Relaxed structures from a DFT study of Cl on O's site in amorphous InGaZnO4 of low density (5.53 g/cm³)

They can include metastable forms and reference structures, such as a clean host or a free molecule. Learned potentials proposed many of the starting structures, and made any amorphous part.

A periodic cell (1 Cl, 24 Ga, 24 In, 95 O and 24 Zn atoms, charge +1), relaxed in r2SCAN:
168
Lattice="12.9385 0 0 0 12.9385 0 0 0 12.9385" pbc="T T T"
O 9.19 11.658 0.021
O 10.436 4.233 0.092
O 4.828 5.008 0.056
O 1.054 8.074 0.283
O 4.028 9.969 0.378
Ga 7.423 11.157 0.357
Ga 3.057 0.548 0.61
O 9.698 7.201 0.58
O 5.609 2.081 0.82
O 7.471 4.997 0.827
O 2.211 5.247 0.849
O 1.274 0.042 0.947
Ga 9.38 0.413 0.922
Zn 0.657 1.821 1.041
O 11.321 0.173 1.216
O 2.739 2.37 1.211
O 12.829 3.484 1.338
O 5.602 7.584 1.362
In 12.872 11.382 1.405
Zn 6.171 3.756 1.613
Zn 10.787 8.255 1.59
O 1.732 10.177 1.644
In 4.075 6.173 1.653
O 7.74 12.853 1.795
O 6.843 10.346 1.941
In 10.852 3.538 2.015
O 4.012 12.715 1.966
Ga 0.871 4.84 2.119
In 8.59 6.22 2.112
O 11.933 9.542 2.174
In 1.049 8.227 2.385
In 3.721 10.588 2.351
In 5.936 0.839 2.515
O 9.743 1.821 2.517
O 12.901 6.385 2.533
Ga 6.362 8.733 2.658
O 4.642 4.44 2.829
Ga 3.271 3.145 2.881
O 2.917 7.355 2.877
O 9.239 4.478 3.025
Zn 11.043 0.276 3.247
O 6.881 2.681 3.287
O 10.282 7.195 3.284
Zn 7.794 11.568 3.329
O 7.463 7.445 3.399
O 1.759 3.976 3.529
O 12.552 11.718 3.625
O 4.263 1.816 3.653
Ga 8.663 2.859 3.718
O 4.925 9.35 3.73
Ga 3.128 0.313 3.844
O 11.843 4.226 3.768
Ga 11.609 6.058 3.887
Ga 12.11 9.962 4.018
O 1.489 1.069 4.205
O 3.342 11.482 4.213
O 6.225 12.525 4.232
O 0.623 8.879 4.311
Zn 3.912 7.706 4.431
Zn 9.177 8.377 4.431
O 9.648 12.42 4.366
O 8.155 10.052 4.482
In 0.277 2.876 4.677
O 11.815 1.305 4.822
In 5.631 3.558 4.777
Zn 5.031 10.853 5.099
O 10.799 9.684 5.246
Zn 7.032 6.662 5.303
O 9.036 2.491 5.472
O 7.18 4.755 5.452
Ga 9.319 11 5.547
In 0.281 12.679 5.47
O 12.091 6.502 5.593
O 3.835 3.824 5.737
O 5.19 7.01 5.673
Zn 0.71 7.675 5.8
O 8.66 7.364 5.996
In 10.161 0.838 6.112
O 2.563 7.014 6.123
In 6.54 0.299 6.183
Cl 3.811 0.662 6.193
Zn 2.612 5.125 6.273
O 6.165 2.327 6.538
O 0.015 3.894 6.51
O 1.494 11.496 6.715
O 8.454 12.609 6.696
O 5.695 11.374 6.827
O 11.469 11.974 6.756
In 8.216 3.761 6.946
Ga 11.809 5.333 6.966
Ga 4.183 7.429 7.133
O 4.078 9.268 7.213
O 0.569 1.004 7.298
O 0.293 8.805 7.307
O 9.201 10.16 7.299
In 11.458 9.893 7.385
Ga 8.863 8.289 7.498
In 4.226 2.859 7.552
O 10.193 4.741 7.626
In 2.092 9.846 7.725
Zn 12.507 2.583 7.845
In 2.304 0.018 8.019
O 10.882 1.491 8.043
O 2.595 4.348 8.071
O 10.575 8.073 8.22
Zn 8.312 11.551 8.306
O 12.811 5.954 8.408
Ga 5.01 10.512 8.406
O 8.122 2.399 8.609
O 7.467 8.066 8.648
In 12.189 12.75 8.706
O 7.772 4.996 8.844
O 4.538 6.677 8.812
O 3.374 11.335 8.947
O 3.319 1.576 8.984
Zn 0.298 7.732 9.017
O 5.253 3.811 9.116
Ga 1.128 4.826 9.079
O 2.132 8.374 9.18
O 12.291 10.721 9.223
Zn 6.526 6.456 9.258
O 6.597 11.166 9.318
Ga 9.594 5.058 9.372
O 0.244 3.28 9.637
Ga 6.905 3.274 9.673
In 9.632 1.536 9.781
Zn 3.76 4.812 9.776
O 8.617 12.597 9.943
O 1.11 12.92 9.86
Ga 3.686 7.958 10
O 5.043 9.233 9.977
Ga 10.486 8.19 10.074
O 2.142 5.746 10.33
In 7.335 9.285 10.285
O 10.123 3.546 10.416
O 9.452 9.674 10.434
O 11.072 0.175 10.537
O 6.278 1.449 10.467
In 1.647 1.882 10.539
O 9.92 6.467 10.516
Ga 6.851 12.595 10.498
O 12.258 8.374 10.635
Zn 4.423 1.739 10.654
Zn 2.63 11.809 10.746
Ga 12.828 10.138 10.915
O 3.177 3.225 11.094
O 6.335 6.921 11.223
Zn 9.952 11.446 11.202
O 7.183 3.933 11.376
O 1.687 10.29 11.376
In 11.952 3.62 11.551
O 3.247 0.457 11.727
O 12.518 5.565 11.832
O 3.378 7.773 11.84
O 0.092 1.898 12.025
In 1.438 6.415 12.123
Zn 12.099 0.17 12.168
Ga 6.469 5.423 12.246
O 6.438 12.373 12.249
Zn 8.809 3.558 12.34
Zn 10.736 6.155 12.328
O 7.066 9.615 12.256
O 12.114 11.131 12.299
In 5.326 8.538 12.448
Zn 6.861 1.386 12.538
O 8.819 1.607 12.494
Ga 2.346 9.358 12.809
Zn 3.378 3.743 12.886

A periodic cell (1 Cl, 24 Ga, 24 In, 95 O and 24 Zn atoms, charge +1), relaxed in HSE06:
168
Lattice="12.9385 0 0 0 12.9385 0 0 0 12.9385" pbc="T T T"
O 9.177 11.65 0.011
O 10.438 4.217 0.087
O 4.822 4.995 0.077
O 1.096 8.049 0.284
Ga 7.422 11.128 0.337
O 4.035 9.935 0.399
Ga 3.048 0.537 0.614
O 9.708 7.183 0.602
O 7.458 4.999 0.847
Ga 9.369 0.394 0.931
O 5.627 2.069 0.851
O 2.206 5.235 0.854
O 1.265 0.042 0.95
Zn 0.671 1.833 1.024
O 11.298 0.154 1.22
O 2.743 2.36 1.215
O 12.819 3.478 1.355
O 5.588 7.558 1.375
In 12.875 11.378 1.402
Zn 6.175 3.746 1.642
Zn 10.785 8.253 1.612
O 1.729 10.165 1.633
In 4.073 6.143 1.675
O 7.736 12.847 1.806
O 6.894 10.304 1.921
In 10.846 3.539 2.013
O 4.009 12.704 1.959
Ga 0.868 4.829 2.127
In 8.594 6.213 2.116
O 11.938 9.549 2.17
In 3.699 10.593 2.343
In 1.069 8.216 2.378
In 5.932 0.832 2.53
O 9.755 1.831 2.533
O 12.918 6.384 2.539
Ga 6.359 8.718 2.65
O 4.638 4.423 2.845
Ga 3.272 3.13 2.887
O 2.922 7.332 2.878
O 9.235 4.473 3.017
Zn 11.05 0.275 3.25
O 6.886 2.669 3.321
O 10.289 7.188 3.294
Zn 7.783 11.546 3.319
O 7.466 7.436 3.391
O 1.754 3.951 3.527
O 12.565 11.717 3.627
O 4.252 1.796 3.655
Ga 8.674 2.857 3.726
O 4.923 9.361 3.7
O 11.847 4.231 3.754
Ga 3.112 0.31 3.857
Ga 11.624 6.061 3.886
Ga 12.131 9.961 4.01
O 1.481 1.069 4.227
O 3.329 11.479 4.199
O 6.219 12.514 4.227
O 0.63 8.865 4.291
Zn 3.913 7.724 4.428
Zn 9.177 8.366 4.44
O 9.665 12.43 4.384
O 8.189 10.056 4.475
In 0.26 2.876 4.672
O 11.817 1.306 4.831
In 5.647 3.533 4.805
Zn 5.012 10.859 5.086
O 10.828 9.693 5.246
Zn 7.03 6.653 5.307
O 9.055 2.515 5.482
O 7.166 4.746 5.497
Ga 9.351 10.998 5.534
In 0.27 12.683 5.478
O 12.105 6.488 5.592
O 5.194 7.042 5.674
O 3.865 3.823 5.759
Zn 0.713 7.68 5.799
O 8.645 7.381 6.011
In 10.154 0.842 6.104
O 2.571 7.011 6.123
In 6.53 0.283 6.17
Cl 3.796 0.655 6.192
Zn 2.64 5.126 6.285
O 6.145 2.287 6.539
O 12.932 3.881 6.501
O 1.483 11.505 6.718
O 8.443 12.636 6.687
O 5.684 11.378 6.816
O 11.467 11.976 6.763
In 8.251 3.782 6.957
Ga 11.818 5.331 6.968
Ga 4.181 7.452 7.126
O 4.053 9.286 7.189
O 0.559 0.99 7.311
O 0.295 8.821 7.3
O 9.206 10.179 7.285
In 11.466 9.906 7.385
Ga 8.864 8.315 7.499
In 4.237 2.846 7.558
O 10.196 4.761 7.637
In 2.087 9.858 7.717
Zn 12.514 2.578 7.846
In 2.295 0.024 8.014
O 10.882 1.486 8.028
O 2.592 4.347 8.077
O 10.572 8.11 8.223
Zn 8.306 11.574 8.283
O 12.827 5.958 8.399
Ga 4.996 10.529 8.387
O 8.127 2.431 8.613
O 7.493 8.077 8.671
In 12.188 12.751 8.704
O 4.537 6.694 8.8
O 7.775 5.008 8.853
O 3.362 11.346 8.934
O 3.315 1.574 8.971
Zn 0.296 7.746 9.012
O 5.249 3.798 9.12
Ga 1.13 4.83 9.086
O 2.135 8.391 9.167
O 12.29 10.736 9.225
Zn 6.534 6.479 9.274
O 6.593 11.199 9.303
Ga 9.591 5.063 9.382
O 0.249 3.286 9.637
In 9.642 1.546 9.744
Ga 6.906 3.29 9.68
Zn 3.757 4.82 9.76
O 1.11 -0.001 9.854
O 5.055 9.249 9.908
O 8.617 12.625 9.924
Ga 3.695 7.986 9.978
Ga 10.473 8.213 10.072
O 2.137 5.745 10.342
In 7.31 9.33 10.262
O 10.134 3.541 10.407
O 9.428 9.688 10.43
O 11.068 0.19 10.525
O 6.274 1.458 10.481
In 1.64 1.887 10.537
O 9.934 6.478 10.508
Ga 6.859 12.617 10.485
Zn 4.41 1.734 10.641
O 12.244 8.396 10.626
Zn 2.618 11.816 10.737
Ga 12.828 10.149 10.915
O 3.161 3.217 11.093
O 6.303 6.898 11.242
Zn 9.931 11.466 11.185
O 7.195 3.946 11.377
O 1.686 10.293 11.381
In 11.948 3.622 11.546
O 3.242 0.455 11.734
O 12.521 5.552 11.844
O 3.398 7.8 11.809
O 0.085 1.91 12.017
In 1.437 6.39 12.132
Zn 12.079 0.178 12.173
O 7.034 9.599 12.231
O 6.453 12.353 12.23
Zn 8.808 3.534 12.348
Ga 6.46 5.408 12.266
Zn 10.724 6.144 12.321
O 12.129 11.142 12.302
O 8.805 1.598 12.53
In 5.329 8.5 12.47
Zn 6.854 1.353 12.557
Ga 2.362 9.346 12.792
Zn 3.374 3.734 12.884

A periodic cell (24 Ga, 24 In, 96 O and 24 Zn atoms), relaxed in r2SCAN:
168
Lattice="12.9385 0 0 0 12.9385 0 0 0 12.9385" pbc="T T T"
O 10.438 4.23 0.076
O 4.827 5.016 0.051
O 1.074 8.067 0.295
Ga 7.412 11.162 0.357
O 4.019 9.886 0.461
Ga 3.112 0.518 0.611
O 9.715 7.205 0.579
O 5.619 2.118 0.81
O 7.479 5.011 0.81
O 2.212 5.228 0.838
Ga 9.373 0.406 0.909
O 1.323 0.044 0.994
Zn 0.713 1.83 1
O 11.313 0.168 1.214
O 2.776 2.34 1.221
O 12.835 3.475 1.311
O 5.598 7.546 1.378
In 12.885 11.406 1.418
Zn 6.198 3.761 1.614
Zn 10.793 8.266 1.593
O 4.318 12.601 1.631
In 4.062 6.139 1.67
O 1.727 10.196 1.684
O 7.74 12.853 1.782
O 6.915 10.321 1.944
In 10.861 3.535 2.001
Ga 0.874 4.83 2.113
In 8.583 6.238 2.107
O 11.929 9.56 2.179
In 1.058 8.227 2.395
In 3.681 10.763 2.381
In 5.891 0.813 2.505
O 9.745 1.827 2.507
O 12.9 6.382 2.527
Ga 6.324 8.745 2.644
O 4.626 4.393 2.821
Ga 3.259 3.071 2.913
O 2.884 7.285 2.908
O 9.243 4.487 2.998
Zn 11.029 0.29 3.245
O 6.887 2.677 3.266
O 10.275 7.206 3.287
Zn 7.782 11.585 3.335
O 7.449 7.466 3.394
O 1.743 3.934 3.509
O 12.551 11.74 3.635
O 4.28 1.782 3.725
Ga 8.663 2.868 3.702
O 4.872 9.396 3.694
O 11.85 4.23 3.756
Ga 11.605 6.061 3.88
Ga 12.103 9.98 4.023
O 6.232 12.533 4.242
O 0.611 8.884 4.315
O 3.443 11.686 4.261
Zn 3.903 7.741 4.411
Zn 9.165 8.399 4.426
O 9.643 12.423 4.368
O 8.12 10.057 4.498
O 1.559 1.176 4.558
Ga 3.275 0.517 4.693
In 0.262 2.894 4.732
In 5.63 3.571 4.743
O 11.782 1.317 4.82
Zn 5.046 10.845 5.088
O 10.779 9.707 5.242
Zn 7.019 6.688 5.29
O 7.163 4.784 5.427
O 9.072 2.554 5.457
In 0.228 12.699 5.503
O 12.075 6.51 5.591
Ga 9.27 11.02 5.551
O 3.807 3.79 5.685
O 5.175 7.049 5.656
Zn 0.701 7.677 5.807
O 8.645 7.389 5.995
In 10.101 0.85 6.111
O 2.541 6.997 6.125
In 6.334 0.31 6.211
Zn 2.646 5.116 6.271
O 3.936 0.753 6.422
O 6.193 2.365 6.498
O 12.893 3.908 6.542
O 1.577 11.529 6.624
O 8.352 12.645 6.65
O 5.67 11.336 6.835
O 11.463 11.979 6.776
In 8.175 3.767 6.93
Ga 11.771 5.357 6.977
Ga 4.152 7.439 7.117
O 4.027 9.268 7.204
O 0.583 1.001 7.338
O 0.279 8.832 7.297
O 9.177 10.188 7.303
In 4.21 2.718 7.444
In 11.431 9.907 7.389
Ga 8.841 8.314 7.497
O 10.152 4.773 7.626
In 2.058 9.898 7.742
In 2.461 0.075 7.844
Zn 12.497 2.572 7.858
O 10.872 1.481 8.03
O 2.558 4.303 8.037
O 10.553 8.094 8.222
Zn 8.234 11.595 8.253
O 12.787 5.975 8.411
Ga 4.98 10.489 8.408
O 8.12 2.418 8.604
O 7.447 8.079 8.646
In 12.238 12.753 8.713
O 7.739 5.009 8.835
O 4.518 6.669 8.785
O 3.367 11.354 8.912
O 3.313 1.584 8.997
O 5.228 3.758 9.022
Zn 0.287 7.749 9.015
Ga 1.112 4.832 9.051
Zn 6.496 6.466 9.245
O 2.107 8.405 9.186
O 12.317 10.714 9.222
O 6.572 11.17 9.32
Ga 9.56 5.059 9.373
O 0.234 3.291 9.643
Ga 6.867 3.272 9.649
Zn 3.737 4.742 9.706
In 9.631 1.542 9.762
O 1.144 12.909 9.804
O 5.022 9.218 9.947
O 8.606 12.608 9.906
Ga 3.663 7.938 9.984
Ga 10.472 8.196 10.079
O 2.147 5.754 10.287
In 7.306 9.293 10.287
O 10.121 3.55 10.409
O 9.428 9.672 10.439
O 11.066 0.166 10.524
O 6.27 1.456 10.458
In 1.653 1.861 10.501
O 9.914 6.468 10.516
Ga 6.847 12.607 10.483
O 12.243 8.383 10.641
Zn 4.414 1.738 10.652
Zn 2.598 11.832 10.695
Ga 12.842 10.142 10.924
O 3.17 3.236 11.09
O 6.328 6.927 11.217
Zn 9.919 11.462 11.162
O 7.174 3.942 11.35
O 1.703 10.297 11.393
In 11.966 3.622 11.547
O 3.209 0.481 11.703
O 12.536 5.569 11.837
O 3.373 7.753 11.819
O 0.094 1.881 12.007
In 1.473 6.407 12.11
Zn 12.079 0.168 12.165
Ga 6.463 5.423 12.235
O 6.454 12.378 12.229
Zn 8.809 3.557 12.31
Zn 10.75 6.156 12.324
O 7.027 9.618 12.255
O 12.14 11.139 12.311
Zn 6.854 1.377 12.549
O 8.818 1.607 12.482
In 5.305 8.511 12.468
Ga 2.35 9.368 12.836
Zn 3.421 3.705 12.892
O 9.183 11.658 12.932

A periodic cell (1 Cl, 24 Ga, 24 In, 95 O and 24 Zn atoms, charge -1), relaxed in r2SCAN:
168
Lattice="12.9385 0 0 0 12.9385 0 0 0 12.9385" pbc="T T T"
O 10.387 4.264 0.077
O 4.035 10.275 0.091
O 9.199 11.675 0.057
O 0.989 8.108 0.21
Ga 7.413 11.196 0.353
O 9.772 7.27 0.617
Ga 2.899 0.704 0.732
O 5.736 2.128 0.813
O 7.421 5.118 0.844
O 2.19 5.256 0.793
Ga 9.405 0.454 0.927
O 1.2 0.045 1.023
Zn 12.934 1.508 1.085
O 11.322 0.217 1.308
O 2.795 2.489 1.28
O 5.467 7.757 1.302
In 12.856 11.319 1.389
O 12.768 3.353 1.463
Zn 6.236 3.789 1.65
In 4.082 6.198 1.598
O 1.863 10.114 1.602
Zn 10.886 8.296 1.658
O 7.746 12.881 1.791
O 6.716 10.453 1.94
In 10.78 3.639 2.028
Ga 0.879 4.762 2.029
O 3.982 12.817 1.987
In 8.597 6.314 2.11
O 12.116 9.498 2.234
In 1.04 8.166 2.314
In 3.782 10.698 2.268
In 5.936 0.879 2.506
O 9.72 1.888 2.52
O 12.864 6.295 2.45
Ga 6.316 8.799 2.625
O 4.667 4.485 2.816
Ga 3.277 3.208 2.944
O 2.911 7.283 2.869
O 9.133 4.531 3.015
Zn 11.044 0.247 3.295
O 6.869 2.705 3.335
O 10.296 7.196 3.305
O 7.406 7.508 3.357
Zn 7.809 11.627 3.364
O 1.743 4.051 3.536
O 12.589 11.782 3.524
O 4.281 1.868 3.723
Ga 8.653 2.887 3.728
O 4.866 9.419 3.686
O 11.701 4.231 3.849
Ga 3.149 0.378 3.912
Ga 11.644 6.075 3.89
O 1.503 1.167 4.207
O 3.308 11.526 4.192
O 6.191 12.549 4.23
O 0.766 8.666 4.27
Ga 12.561 10.098 4.34
Zn 3.88 7.748 4.41
O 9.601 12.534 4.393
Zn 9.321 8.469 4.452
O 8.307 10.127 4.453
In 0.24 2.938 4.622
In 5.612 3.533 4.834
O 11.81 1.334 4.874
Zn 4.973 10.908 5.105
O 10.934 9.698 5.183
Zn 7.03 6.754 5.279
In 0.322 12.777 5.431
O 9 2.595 5.498
O 7.05 4.839 5.558
O 12.155 6.416 5.61
Ga 9.498 11.061 5.561
O 3.779 3.785 5.736
O 5.235 7.297 5.705
Zn 0.776 7.582 5.824
O 8.694 7.402 5.951
O 0.556 10.813 5.962
In 6.492 0.286 6.211
In 10.095 0.928 6.154
O 2.655 7.051 6.16
Cl 3.577 0.532 6.334
Zn 2.755 5.193 6.336
O 12.922 3.78 6.545
O 6.025 2.271 6.554
O 5.654 11.396 6.845
O 11.134 11.996 6.799
O 8.403 12.694 6.75
In 8.2 3.867 6.981
Ga 11.81 5.245 6.975
Ga 4.202 7.616 7.179
O 0.318 8.628 7.342
In 11.565 9.861 7.272
O 9.242 10.136 7.254
O 0.632 0.699 7.387
O 4.007 9.426 7.445
Ga 8.899 8.296 7.483
In 4.094 2.734 7.559
O 10.147 4.798 7.633
In 1.857 10.049 7.708
Zn 12.673 2.41 7.858
O 10.894 1.558 8.072
O 2.579 4.312 8.073
O 10.616 8.084 8.203
Zn 8.404 11.537 8.3
O 12.775 5.872 8.439
Ga 5.133 10.554 8.522
In 2.33 12.605 8.528
O 8.071 2.437 8.577
In 12.051 12.69 8.643
O 7.537 7.988 8.659
O 4.518 6.745 8.823
O 7.747 5.016 8.864
O 5.204 3.793 9.038
Zn 0.38 7.63 9.018
O 3.146 1.521 9.064
Ga 1.118 4.773 9.091
O 12.482 10.679 9.104
Zn 6.478 6.45 9.226
O 2.096 8.475 9.201
O 6.866 10.794 9.261
Ga 9.562 5.089 9.391
O 0.247 3.242 9.661
Ga 6.819 3.22 9.681
O 4.627 11.998 9.727
In 9.526 1.495 9.757
Zn 3.751 4.793 9.771
O 8.388 12.646 9.947
Ga 3.608 8.003 10.024
Ga 10.627 8.201 10.047
O 0.805 0.095 10.057
O 4.966 9.25 10.176
O 2.132 5.774 10.289
Ga 6.51 12.429 10.332
O 10.056 3.536 10.405
In 7.533 9.102 10.379
O 10.92 0.037 10.461
O 6.231 1.463 10.475
O 9.975 6.495 10.519
O 9.578 9.647 10.487
O 12.385 8.377 10.62
Zn 4.366 1.646 10.666
In 1.634 1.895 10.67
Ga 0.108 10.138 10.821
O 3.186 3.246 11.103
O 6.421 6.983 11.202
Zn 9.814 11.485 11.189
O 1.895 10.407 11.308
O 7.16 3.969 11.355
Zn 3.633 11.515 11.384
In 11.883 3.602 11.51
Zn 12.48 12.916 11.652
O 3.215 0.505 11.874
O 12.515 5.518 11.864
O 3.335 7.782 11.904
O 12.89 1.874 12.047
In 1.419 6.426 12.094
Ga 6.477 5.471 12.223
O 12.277 11.09 12.241
O 6.373 12.31 12.187
Zn 8.793 3.535 12.276
In 5.315 8.649 12.346
O 7.159 9.587 12.314
Zn 6.856 1.301 12.449
Zn 10.747 6.182 12.351
O 8.824 1.603 12.476
Ga 2.33 9.373 12.765
Zn 3.437 3.741 12.898
O 4.801 5.101 12.901

A periodic cell (1 Cl, 24 Ga, 24 In, 95 O and 24 Zn atoms, charge -1), relaxed in HSE06:
168
Lattice="12.9385 0 0 0 12.9385 0 0 0 12.9385" pbc="T T T"
O 10.393 4.247 0.074
O 4.035 10.251 0.097
O 9.194 11.673 0.051
O 1.021 8.079 0.214
Ga 7.424 11.168 0.34
O 9.78 7.25 0.632
Ga 2.893 0.696 0.74
O 5.756 2.113 0.845
O 2.185 5.24 0.799
Ga 9.396 0.44 0.939
O 7.404 5.122 0.858
O 1.196 0.044 1.046
Zn 12.92 1.5 1.075
O 11.304 0.217 1.324
O 2.805 2.477 1.287
O 5.456 7.74 1.288
In 12.861 11.315 1.394
O 12.758 3.345 1.477
In 4.082 6.181 1.603
O 1.858 10.105 1.586
Zn 6.233 3.783 1.673
Zn 10.888 8.29 1.67
O 7.754 12.879 1.815
O 6.79 10.412 1.931
In 10.773 3.631 2.025
Ga 0.875 4.748 2.036
O 3.984 12.809 1.986
In 8.595 6.308 2.104
O 12.139 9.489 2.213
In 1.045 8.164 2.311
In 3.748 10.702 2.262
In 5.946 0.877 2.524
O 12.885 6.293 2.463
O 9.726 1.898 2.554
Ga 6.31 8.781 2.598
O 4.659 4.481 2.822
Ga 3.281 3.202 2.946
O 2.919 7.282 2.852
O 9.137 4.534 3.002
Zn 11.041 0.25 3.308
O 10.304 7.183 3.307
O 7.397 7.492 3.34
O 6.872 2.704 3.368
Zn 7.807 11.599 3.361
O 1.737 4.027 3.534
O 12.588 11.774 3.524
O 4.864 9.437 3.642
O 4.278 1.86 3.725
Ga 8.659 2.904 3.745
O 11.707 4.231 3.834
Ga 3.143 0.381 3.912
Ga 11.656 6.07 3.887
O 1.499 1.169 4.215
O 3.297 11.532 4.18
O 6.194 12.54 4.231
O 0.802 8.679 4.264
Zn 3.873 7.769 4.398
O 8.376 10.116 4.425
Ga 12.609 10.109 4.365
O 9.613 12.533 4.432
Zn 9.325 8.434 4.46
In 0.227 2.938 4.618
O 11.815 1.33 4.888
In 5.618 3.518 4.861
Zn 4.963 10.928 5.084
O 10.986 9.681 5.2
Zn 7.016 6.747 5.273
In 0.329 12.789 5.426
O 9.023 2.63 5.511
Ga 9.576 11.022 5.527
O 7.039 4.832 5.585
O 12.172 6.408 5.603
O 5.233 7.341 5.696
O 3.798 3.794 5.753
Zn 0.78 7.596 5.824
O 8.675 7.404 5.965
O 0.585 10.842 5.96
In 10.079 0.928 6.148
In 6.477 0.283 6.206
O 2.663 7.051 6.161
Cl 3.551 0.531 6.331
Zn 2.763 5.194 6.358
O 12.912 3.774 6.534
O 5.986 2.243 6.555
O 5.636 11.409 6.836
O 11.118 11.979 6.812
O 8.373 12.801 6.803
In 8.229 3.899 6.99
Ga 11.823 5.248 6.973
Ga 4.201 7.636 7.171
O 9.223 10.153 7.219
O 0.326 8.658 7.338
In 11.571 9.869 7.292
O 0.611 0.694 7.384
Ga 8.89 8.321 7.478
O 4.001 9.442 7.453
In 4.09 2.726 7.56
O 10.164 4.812 7.644
In 1.871 10.055 7.726
Zn 12.668 2.413 7.854
O 10.892 1.551 8.052
O 2.572 4.302 8.083
O 10.603 8.126 8.206
Zn 8.383 11.559 8.26
O 12.802 5.882 8.42
Ga 5.125 10.579 8.519
In 2.29 12.62 8.506
O 8.069 2.478 8.583
In 12.039 12.69 8.635
O 7.55 8.005 8.672
O 4.523 6.761 8.805
O 7.758 5.038 8.858
O 5.197 3.777 9.04
Zn 0.375 7.65 9.016
O 3.132 1.512 9.052
Ga 1.117 4.776 9.099
O 12.465 10.696 9.118
Zn 6.486 6.469 9.237
O 2.107 8.466 9.185
O 6.863 10.817 9.243
Ga 9.56 5.09 9.398
In 9.522 1.499 9.704
O 0.245 3.247 9.659
Ga 6.807 3.219 9.692
O 4.641 12.005 9.743
Zn 3.741 4.768 9.778
O 8.385 12.663 9.938
O 0.791 0.116 10.043
Ga 3.621 8.01 10.008
Ga 10.61 8.219 10.049
O 4.976 9.255 10.168
O 2.13 5.756 10.306
Ga 6.513 12.438 10.334
O 10.907 0.056 10.438
O 10.064 3.527 10.397
In 7.517 9.141 10.36
O 6.224 1.466 10.491
O 9.994 6.5 10.51
O 9.559 9.659 10.486
O 12.37 8.397 10.611
Zn 4.347 1.603 10.653
In 1.624 1.897 10.662
Ga 0.102 10.149 10.828
O 3.175 3.219 11.107
O 6.394 6.962 11.212
Zn 9.774 11.518 11.166
O 1.893 10.387 11.303
O 7.172 3.982 11.35
Zn 3.624 11.504 11.384
In 11.88 3.601 11.505
Zn 12.461 12.927 11.631
O 3.202 0.489 11.885
O 12.522 5.503 11.867
O 3.342 7.781 11.879
O 12.887 1.884 12.04
In 1.424 6.4 12.105
Ga 6.468 5.46 12.236
O 12.301 11.11 12.25
O 6.395 12.295 12.184
Zn 8.802 3.513 12.264
Zn 10.742 6.167 12.344
In 5.311 8.627 12.337
O 7.142 9.573 12.293
Zn 6.855 1.281 12.467
O 8.813 1.6 12.518
Ga 2.338 9.354 12.754
Zn 3.426 3.73 12.897
O 4.794 5.084 12.914
